Relaxed structures: In0.3125Ga0.6875As/In0.1875Ga0.8125As on GaAs(001)

Each layer is strained to the substrate's lattice, and an alloy is one quasirandom cell.

A superlattice of the two layers (As48Ga35In13), relaxed in r2SCAN:
96
Lattice="7.9917 0 0 0 7.9917 0 0 0 35.1949" pbc="T T T"
In 0.037 7.974 0.741
In 3.96 7.979 0.748
In 0.03 4.011 0.756
Ga 3.959 4.016 0.798
As 5.909 4.083 2.238
As 5.998 7.903 2.31
As 1.996 0.008 2.439
As 2.073 3.992 2.366
Ga 2.01 2.013 3.829
In 5.983 2.016 3.786
Ga 2.008 5.981 3.806
Ga 5.98 5.977 3.754
As 4.02 5.991 5.205
As 7.965 5.978 5.19
As 0.079 2.006 5.313
As 3.917 1.998 5.329
Ga 4.003 4.031 6.665
Ga 7.984 4.029 6.668
Ga 4.002 7.953 6.663
Ga 7.984 7.952 6.665
As 2 4.095 8.031
As 2.009 7.89 8.044
As 5.979 0 8.112
As 5.991 3.998 8.098
In 2.018 2.006 9.546
Ga 5.974 2.011 9.542
Ga 2.015 5.983 9.525
Ga 5.98 5.985 9.531
As 0.015 5.995 10.887
As 7.894 1.987 11.01
As 3.983 5.925 10.968
As 4.091 2.081 11.094
Ga 3.999 4.044 12.529
In 0.011 4.033 12.568
In 0.012 7.944 12.586
In 3.996 7.957 12.588
As 5.886 4.115 14.041
As 2.116 4 14.097
As 2.003 0.005 14.247
As 6.002 7.872 14.194
Ga 2.045 2.047 15.591
In 5.971 2.044 15.582
Ga 5.957 5.943 15.627
Ga 2.033 5.953 15.586
As 0.104 2.118 17.044
As 0.01 5.872 16.968
As 3.914 2.002 17.142
As 3.984 5.983 17.072
Ga 0.029 4.015 18.545
Ga 3.978 4.008 18.516
In 0.022 7.971 18.495
Ga 3.974 7.973 18.505
As 5.975 3.998 19.925
As 5.891 -0.001 19.985
As 2.027 4.019 19.973
As 2.103 7.975 20.032
Ga 2.055 2.012 21.383
Ga 5.94 2.01 21.369
Ga 2.054 5.985 21.422
Ga 5.939 5.982 21.371
As 7.989 1.998 22.675
As 7.98 5.994 22.69
As 4.001 2.008 22.885
As 4.009 5.984 22.899
Ga 4 0.003 24.323
In 7.987 0.005 24.307
Ga 4 3.994 24.32
In 7.987 3.992 24.31
As 2.087 0 25.837
As 5.904 0.002 25.843
As 2.099 3.995 25.823
As 5.891 3.994 25.828
Ga 2.049 2.007 27.236
Ga 5.941 2.007 27.236
Ga 2.049 5.985 27.236
Ga 5.942 5.985 27.236
As 7.988 2.071 28.567
As 7.99 5.921 28.571
As 3.998 1.99 28.711
As 3.996 6.001 28.716
Ga 3.997 0.003 30.135
In 7.983 0.003 30.128
Ga 3.998 3.992 30.104
Ga 7.985 3.993 30.058
As 1.989 3.986 31.487
As 5.997 3.994 31.509
As 2.099 0.01 31.631
As 5.885 0.001 31.653
Ga 2.028 5.949 32.938
Ga 2.03 2.044 32.981
Ga 5.953 2.043 32.995
Ga 5.951 5.948 32.99
As 0.003 2.004 34.326
As 0.019 5.985 34.292
As 3.961 5.878 34.423
As 3.983 2.118 34.457
